Relaxed surfaces of Rb2CaCl4 (I4/mmm)

Miller indices refer to the conventional cell with roughly a = 5.4 Å, c = 16.7 Å. A slab's termination, or an adsorbate's site, needn't be the most stable one. Unless it was free, the lattice is the bulk crystal's, which may come from another functional.

A (001) slab (2 Ca, 8 Cl and 4 Rb atoms), relaxed in r2SCAN+rVV10:
14
Lattice="5.2805 0 0 0 5.2805 0 0 0 29.4935" pbc="T T F"
Cl 0 0 7.946
Rb 2.64 2.64 8.368
Ca 0 0 10.623
Cl 2.64 0 10.646
Cl 0 2.64 10.646
Rb 2.64 2.64 12.976
Cl 0 0 13.333
Cl 2.64 2.64 16.161
Rb 0 0 16.517
Cl 2.64 0 18.848
Cl 0 2.64 18.848
Ca 2.64 2.64 18.87
Rb 0 0 21.126
Cl 2.64 2.64 21.548

A (100) slab (4 Ca, 16 Cl and 8 Rb atoms), relaxed in r2SCAN+rVV10:
28
Lattice="5.2805 0 0 0 16.3909 0 0 0 23.8207" pbc="T T F"
Cl 2.64 0 7.757
Cl 2.64 8.195 7.813
Ca 0 0 8.011
Cl 0 2.67 8.291
Cl 0 13.72 8.291
Rb 0 5.831 8.397
Rb 0 10.56 8.397
Rb 2.64 2.272 10.459
Cl 2.64 5.49 10.526
Ca 2.64 8.195 10.482
Cl 2.64 10.901 10.526
Rb 2.64 14.119 10.459
Cl 0 0 10.652
Cl 0 8.195 10.709
Cl 2.64 0 13.112
Cl 2.64 8.195 13.169
Ca 0 0 13.338
Cl 0 2.705 13.294
Cl 0 13.685 13.294
Rb 0 5.923 13.362
Rb 0 10.468 13.362
Rb 2.64 2.364 15.423
Rb 2.64 14.027 15.423
Cl 2.64 5.525 15.53
Cl 2.64 10.866 15.53
Ca 2.64 8.195 15.809
Cl 0 0 16.008
Cl 0 8.195 16.063

A (110) slab (4 Ca, 16 Cl and 8 Rb atoms), relaxed in r2SCAN+rVV10 with the first 12 atoms held:
28
Lattice="7.4677 0 0 -3.7339 8.1954 0 0 0 30.8354" pbc="T T F"
Ca 3.734 0 13.551
Rb 0 2.312 13.551
Cl 3.734 2.699 13.551
Cl 0 5.496 13.551
Rb 3.734 5.883 13.551
Cl 1.867 0 15.418
Cl 5.601 0 15.418
Ca 0 0 17.285
Rb 3.734 2.312 17.285
Cl 0 2.699 17.285
Cl 3.734 5.496 17.285
Rb 0 5.883 17.285
Cl 2.307 0 8.29
Ca 0.13 0 9.735
Cl -0.096 2.645 10.048
Cl 3.638 5.551 10.048
Rb 3.485 2.396 10.148
Rb -0.249 5.8 10.148
Cl 5.417 0 11.448
Cl 1.662 0 11.894
Cl 5.396 0 18.942
Cl 1.683 0 19.387
Rb -0.249 2.396 20.688
Rb 3.485 5.8 20.688
Cl 3.638 2.645 20.788
Cl -0.096 5.551 20.788
Ca 3.864 0 21.1
Cl 6.041 0 22.545

A (101) slab (6 Ca, 24 Cl and 12 Rb atoms), relaxed in r2SCAN+rVV10 with the first 20 atoms held:
42
Lattice="9.0059 0 0 3.0961 10.0969 0 0 0 30.9782" pbc="T T F"
Rb 6.902 3.407 12.267
Rb 8.45 8.455 12.267
Cl 8.232 0.237 12.976
Cl 9.78 5.286 12.976
Rb 2.104 2.116 13.685
Rb 3.652 7.165 13.685
Cl 5.002 1.228 14.661
Cl 6.55 6.276 14.661
Ca 7.458 0.475 15.489
Cl 8.232 2.999 15.489
Ca 9.006 5.523 15.489
Cl 9.78 8.047 15.489
Cl 2.456 4.77 16.317
Cl 4.004 9.818 16.317
Rb 5.354 3.881 17.293
Rb 6.902 8.93 17.293
Cl 6.684 0.712 18.002
Cl 8.232 5.76 18.002
Rb 9.562 2.591 18.711
Rb 11.11 7.639 18.711
Cl 4.146 9.784 7.943
Rb 3.466 1.402 9.142
Rb 5.159 7.007 9.132
Cl 7.905 5.872 9.958
Cl 6.325 0.812 10.089
Ca 8.869 0.044 10.295
Ca 10.363 5.109 10.435
Cl 9.742 2.564 10.522
Cl 11.272 7.565 10.511
Cl 3.933 4.328 10.667
Cl 5.429 9.372 11.445
Cl 5.125 6.722 19.534
Cl 3.525 1.67 20.311
Ca 6.101 0.889 20.544
Cl 6.722 3.434 20.457
Cl 8.287 8.53 20.468
Ca 7.594 5.954 20.683
Cl 10.139 5.186 20.889
Cl 8.559 0.126 21.02
Rb 3.992 4.596 21.836
Rb 5.395 9.087 21.847
Cl 6.408 6.31 23.036
